Relaxed crystal structures

In5Si2 (P4/mmm), relaxed in r2SCAN:
{"group": "P4/mmm", "cell": {"a": 5.09, "c": 7.603}, "sites": [["In", "1a", 0, 0, 0], ["In", "4i", 0, 0.5, 0.216], ["Si", "2h", 0.5, 0.5, 0.3475]]}

In5Si2 (P-3m1), relaxed in r2SCAN:
{"group": "P-3m1", "cell": {"a": 3.841, "c": 14.31}, "sites": [["Si", "2d", "1/3", "2/3", 0.0267], ["In", "2d", "1/3", "2/3", 0.21], ["In", "2d", "2/3", "1/3", 0.3514], ["In", "1b", 0, 0, 0.5]]}

In5Si2 (P-3m1), relaxed in r2SCAN:
{"group": "P-3m1", "cell": {"a": 3.829, "c": 139.635}, "sites": [["Si", "2c", 0, 0, 0.0084], ["Si", "2d", "1/3", "2/3", 0.0141], ["Si", "2d", "1/3", "2/3", 0.031], ["Si", "2d", "2/3", "1/3", 0.0367], ["Si", "2d", "2/3", "1/3", 0.0536], ["Si", "2c", 0, 0, 0.0592], ["Si", "2c", 0, 0, 0.0761], ["Si", "2d", "1/3", "2/3", 0.0818], ["Si", "2d", "1/3", "2/3", 0.0987], ["Si", "2d", "2/3", "1/3", 0.1043], ["In", "2d", "2/3", "1/3", 0.123], ["In", "2d", "1/3", "2/3", 0.1376], ["In", "2c", 0, 0, 0.1531], ["In", "2d", "2/3", "1/3", 0.1685], ["In", "2d", "1/3", "2/3", 0.1839], ["In", "2c", 0, 0, 0.1995], ["In", "2d", "2/3", "1/3", 0.2148], ["In", "2d", "1/3", "2/3", 0.2303], ["In", "2c", 0, 0, 0.2457], ["In", "2d", "2/3", "1/3", 0.2611], ["In", "2d", "1/3", "2/3", 0.2765], ["In", "2c", 0, 0, 0.2919], ["In", "2d", "2/3", "1/3", 0.3073], ["In", "2d", "1/3", "2/3", 0.3228], ["In", "2c", 0, 0, 0.3382], ["In", "2d", "2/3", "1/3", 0.3536], ["In", "2d", "1/3", "2/3", 0.369], ["In", "2c", 0, 0, 0.3844], ["In", "2d", "2/3", "1/3", 0.3998], ["In", "2d", "1/3", "2/3", 0.4152], ["In", "2c", 0, 0, 0.4306], ["In", "2d", "2/3", "1/3", 0.4461], ["In", "2d", "1/3", "2/3", 0.4615], ["In", "2c", 0, 0, 0.4769], ["In", "2d", "2/3", "1/3", 0.4923]]}

In5Si2 (Cmcm), relaxed in r2SCAN:
{"group": "Cmcm", "cell": {"a": 3.869, "b": 229.83, "c": 3.897}, "sites": [["Si", "4c", 0, 0.0029, 0.25], ["Si", "4c", 0, 0.5088, 0.25], ["Si", "4c", 0, 0.4853, 0.25], ["Si", "4c", 0, 0.9794, 0.25], ["Si", "4c", 0, 0.0265, 0.25], ["Si", "4c", 0, 0.5324, 0.25], ["Si", "4c", 0, 0.4618, 0.25], ["Si", "4c", 0, 0.9559, 0.25], ["Si", "4c", 0, 0.0501, 0.25], ["Si", "4c", 0, 0.5559, 0.25], ["In", "4c", 0, 0.4363, 0.25], ["In", "4c", 0, 0.4218, 0.25], ["In", "4c", 0, 0.4064, 0.25], ["In", "4c", 0, 0.391, 0.25], ["In", "4c", 0, 0.3759, 0.25], ["In", "4c", 0, 0.3606, 0.25], ["In", "4c", 0, 0.3453, 0.25], ["In", "4c", 0, 0.3301, 0.25], ["In", "4c", 0, 0.3148, 0.25], ["In", "4c", 0, 0.2996, 0.25], ["In", "4c", 0, 0.2843, 0.25], ["In", "4c", 0, 0.2691, 0.25], ["In", "4c", 0, 0.2538, 0.25], ["In", "4c", 0, 0.0707, 0.25], ["In", "4c", 0, 0.0857, 0.25], ["In", "4c", 0, 0.1014, 0.25], ["In", "4c", 0, 0.1165, 0.25], ["In", "4c", 0, 0.1317, 0.25], ["In", "4c", 0, 0.147, 0.25], ["In", "4c", 0, 0.1623, 0.25], ["In", "4c", 0, 0.1775, 0.25], ["In", "4c", 0, 0.1928, 0.25], ["In", "4c", 0, 0.208, 0.25], ["In", "4c", 0, 0.2233, 0.25], ["In", "4c", 0, 0.2385, 0.25]]}

In5Si2 (P-3m1), relaxed in r2SCAN:
{"group": "P-3m1", "cell": {"a": 4.322, "c": 11.504}, "sites": [["Si", "2c", 0, 0, 0.1005], ["In", "2d", "1/3", "2/3", 0.1735], ["In", "2d", "2/3", "1/3", 0.3432], ["In", "1b", 0, 0, 0.5]]}

In (R-3m), no spin, relaxed in r2SCAN:
{"group": "R-3m", "cell": {"a": 3.807, "c": 6.488}, "sites": [["In", "3a", 0, 0, 0]]}

In5Si2 (P21/m), relaxed in r2SCAN:
{"group": "P2_1/m", "cell": {"a": 6.597, "b": 3.815, "c": 70.242, "beta": 92.09}, "sites": [["Si", "2e", 0.5859, 0.25, 0.0057], ["Si", "2e", 0.5995, 0.25, 0.0393], ["Si", "2e", 0.2694, 0.25, 0.0503], ["Si", "2e", 0.2822, 0.25, 0.0838], ["Si", "2e", 0.9564, 0.25, 0.0958], ["Si", "2e", 0.915, 0.25, 0.9943], ["Si", "2e", 0.9025, 0.25, 0.9608], ["Si", "2e", 0.2305, 0.25, 0.9491], ["Si", "2e", 0.2149, 0.25, 0.9153], ["Si", "2e", 0.547, 0.25, 0.9049], ["In", "2e", 1.0058, 0.25, 0.1332], ["In", "2e", 0.356, 0.25, 0.1653], ["In", "2e", 0.7165, 0.25, 0.1946], ["In", "2e", 0.0757, 0.25, 0.226], ["In", "2e", 0.4373, 0.25, 0.2569], ["In", "2e", 0.7961, 0.25, 0.2878], ["In", "2e", 0.1542, 0.25, 0.3187], ["In", "2e", 0.512, 0.25, 0.3493], ["In", "2e", 0.871, 0.25, 0.3802], ["In", "2e", 0.2297, 0.25, 0.4109], ["In", "2e", 0.5885, 0.25, 0.4417], ["In", "2e", 0.9465, 0.25, 0.4724], ["In", "2e", 0.3039, 0.25, 0.5031], ["In", "2e", 0.6613, 0.25, 0.5338], ["In", "2e", 0.0192, 0.25, 0.5645], ["In", "2e", 0.3777, 0.25, 0.5952], ["In", "2e", 0.7357, 0.25, 0.626], ["In", "2e", 0.0938, 0.25, 0.6566], ["In", "2e", 0.4502, 0.25, 0.6875], ["In", "2e", 0.8073, 0.25, 0.7179], ["In", "2e", 0.165, 0.25, 0.7487], ["In", "2e", 0.5194, 0.25, 0.7796], ["In", "2e", 0.8842, 0.25, 0.8098], ["In", "2e", 0.2246, 0.25, 0.8422], ["In", "2e", 0.6041, 0.25, 0.8682]]}

In5Si2 (R-3m), relaxed in r2SCAN:
{"group": "R-3m", "cell": {"a": 3.831, "c": 43.089}, "sites": [["Si", "6c", 0, 0, 0.6755], ["In", "6c", 0, 0, 0.7363], ["In", "6c", 0, 0, 0.117], ["In", "3b", 0, 0, 0.5]]}

In5Si2 (P3m1), relaxed in r2SCAN:
{"group": "P3m1", "cell": {"a": 3.828, "c": 153.614}, "sites": [["Si", "1a", 0, 0, 0], ["Si", "1b", "1/3", "2/3", 0.0051], ["Si", "1b", "1/3", "2/3", 0.0205], ["Si", "1c", "2/3", "1/3", 0.0256], ["Si", "1c", "2/3", "1/3", 0.041], ["Si", "1a", 0, 0, 0.0461], ["Si", "1a", 0, 0, 0.0615], ["Si", "1b", "1/3", "2/3", 0.0666], ["Si", "1b", "1/3", "2/3", 0.082], ["Si", "1c", "2/3", "1/3", 0.0871], ["Si", "1c", "2/3", "1/3", 0.1025], ["Si", "1a", 0, 0, 0.1076], ["Si", "1a", 0, 0, 0.123], ["Si", "1b", "1/3", "2/3", 0.1282], ["Si", "1b", "1/3", "2/3", 0.1435], ["Si", "1c", "2/3", "1/3", 0.1487], ["Si", "1c", "2/3", "1/3", 0.164], ["Si", "1a", 0, 0, 0.1692], ["Si", "1a", 0, 0, 0.1845], ["Si", "1b", "1/3", "2/3", 0.1897], ["Si", "1b", "1/3", "2/3", 0.2052], ["Si", "1a", 0, 0, 0.2103], ["In", "1a", 0, 0, 0.2273], ["In", "1c", "2/3", "1/3", 0.2406], ["In", "1b", "1/3", "2/3", 0.2547], ["In", "1a", 0, 0, 0.2686], ["In", "1c", "2/3", "1/3", 0.2827], ["In", "1b", "1/3", "2/3", 0.2968], ["In", "1a", 0, 0, 0.3108], ["In", "1c", "2/3", "1/3", 0.3249], ["In", "1b", "1/3", "2/3", 0.3388], ["In", "1a", 0, 0, 0.3529], ["In", "1c", "2/3", "1/3", 0.3669], ["In", "1b", "1/3", "2/3", 0.3809], ["In", "1a", 0, 0, 0.3949], ["In", "1c", "2/3", "1/3", 0.4089], ["In", "1b", "1/3", "2/3", 0.4229], ["In", "1a", 0, 0, 0.4369], ["In", "1c", "2/3", "1/3", 0.4509], ["In", "1b", "1/3", "2/3", 0.465], ["In", "1a", 0, 0, 0.479], ["In", "1c", "2/3", "1/3", 0.493], ["In", "1b", "1/3", "2/3", 0.507], ["In", "1a", 0, 0, 0.521], ["In", "1c", "2/3", "1/3", 0.535], ["In", "1b", "1/3", "2/3", 0.5491], ["In", "1a", 0, 0, 0.5631], ["In", "1c", "2/3", "1/3", 0.5771], ["In", "1b", "1/3", "2/3", 0.5911], ["In", "1a", 0, 0, 0.6051], ["In", "1c", "2/3", "1/3", 0.6191], ["In", "1b", "1/3", "2/3", 0.6332], ["In", "1a", 0, 0, 0.6472], ["In", "1c", "2/3", "1/3", 0.6612], ["In", "1b", "1/3", "2/3", 0.6752], ["In", "1a", 0, 0, 0.6892], ["In", "1c", "2/3", "1/3", 0.7032], ["In", "1b", "1/3", "2/3", 0.7173], ["In", "1a", 0, 0, 0.7313], ["In", "1c", "2/3", "1/3", 0.7453], ["In", "1b", "1/3", "2/3", 0.7593], ["In", "1a", 0, 0, 0.7733], ["In", "1c", "2/3", "1/3", 0.7873], ["In", "1b", "1/3", "2/3", 0.8014], ["In", "1a", 0, 0, 0.8154], ["In", "1c", "2/3", "1/3", 0.8294], ["In", "1b", "1/3", "2/3", 0.8434], ["In", "1a", 0, 0, 0.8574], ["In", "1c", "2/3", "1/3", 0.8715], ["In", "1b", "1/3", "2/3", 0.8854], ["In", "1a", 0, 0, 0.8995], ["In", "1c", "2/3", "1/3", 0.9134], ["In", "1b", "1/3", "2/3", 0.9276], ["In", "1a", 0, 0, 0.9416], ["In", "1c", "2/3", "1/3", 0.9556], ["In", "1b", "1/3", "2/3", 0.9697], ["In", "1a", 0, 0, 0.983]]}

In5Si2 (Cmcm), relaxed in PBEsol:
{"group": "Cmcm", "cell": {"a": 3.845, "b": 228.649, "c": 3.852}, "sites": [["Si", "4c", 0, 0.003, 0.25], ["Si", "4c", 0, 0.5089, 0.25], ["Si", "4c", 0, 0.4852, 0.25], ["Si", "4c", 0, 0.9792, 0.25], ["Si", "4c", 0, 0.0267, 0.25], ["Si", "4c", 0, 0.5326, 0.25], ["Si", "4c", 0, 0.4614, 0.25], ["Si", "4c", 0, 0.9555, 0.25], ["Si", "4c", 0, 0.0505, 0.25], ["Si", "4c", 0, 0.5563, 0.25], ["In", "4c", 0, 0.4358, 0.25], ["In", "4c", 0, 0.4213, 0.25], ["In", "4c", 0, 0.406, 0.25], ["In", "4c", 0, 0.3907, 0.25], ["In", "4c", 0, 0.3756, 0.25], ["In", "4c", 0, 0.3604, 0.25], ["In", "4c", 0, 0.3452, 0.25], ["In", "4c", 0, 0.33, 0.25], ["In", "4c", 0, 0.3147, 0.25], ["In", "4c", 0, 0.2995, 0.25], ["In", "4c", 0, 0.2843, 0.25], ["In", "4c", 0, 0.269, 0.25], ["In", "4c", 0, 0.2538, 0.25], ["In", "4c", 0, 0.0712, 0.25], ["In", "4c", 0, 0.0862, 0.25], ["In", "4c", 0, 0.1017, 0.25], ["In", "4c", 0, 0.1168, 0.25], ["In", "4c", 0, 0.132, 0.25], ["In", "4c", 0, 0.1472, 0.25], ["In", "4c", 0, 0.1624, 0.25], ["In", "4c", 0, 0.1777, 0.25], ["In", "4c", 0, 0.1929, 0.25], ["In", "4c", 0, 0.2081, 0.25], ["In", "4c", 0, 0.2233, 0.25], ["In", "4c", 0, 0.2386, 0.25]]}

In5Si2 (C2/m), relaxed in r2SCAN:
{"group": "C2/m", "cell": {"a": 84.79, "b": 3.813, "c": 6.588, "beta": 92.76}, "sites": [["In", "4i", 0.0719, 0, 0.1178], ["In", "4i", 0.0936, 0, 0.7636], ["In", "4i", 0.1204, 0, 0.4507], ["In", "4i", 0.1455, 0, 0.1153], ["In", "4i", 0.1711, 0, 0.7891], ["In", "4i", 0.1967, 0, 0.4583], ["In", "4i", 0.222, 0, 0.1284], ["In", "4i", 0.2477, 0, 0.7995], ["In", "4i", 0.273, 0, 0.4686], ["In", "4i", 0.2987, 0, 0.1393], ["In", "4i", 0.3243, 0, 0.808], ["In", "4i", 0.3499, 0, 0.4743], ["In", "4i", 0.376, 0, 0.1458], ["In", "4i", 0.4003, 0, 0.8124], ["In", "4i", 0.4267, 0, 0.4907], ["Si", "4i", 0.0051, 0, 0.6686], ["Si", "4i", 0.0331, 0, 0.6842], ["Si", "4i", 0.0415, 0, 0.0268], ["Si", "4i", 0.4577, 0, 0.4762], ["Si", "4i", 0.4679, 0, 0.8119], ["Si", "4i", 0.4957, 0, 0.8292]]}
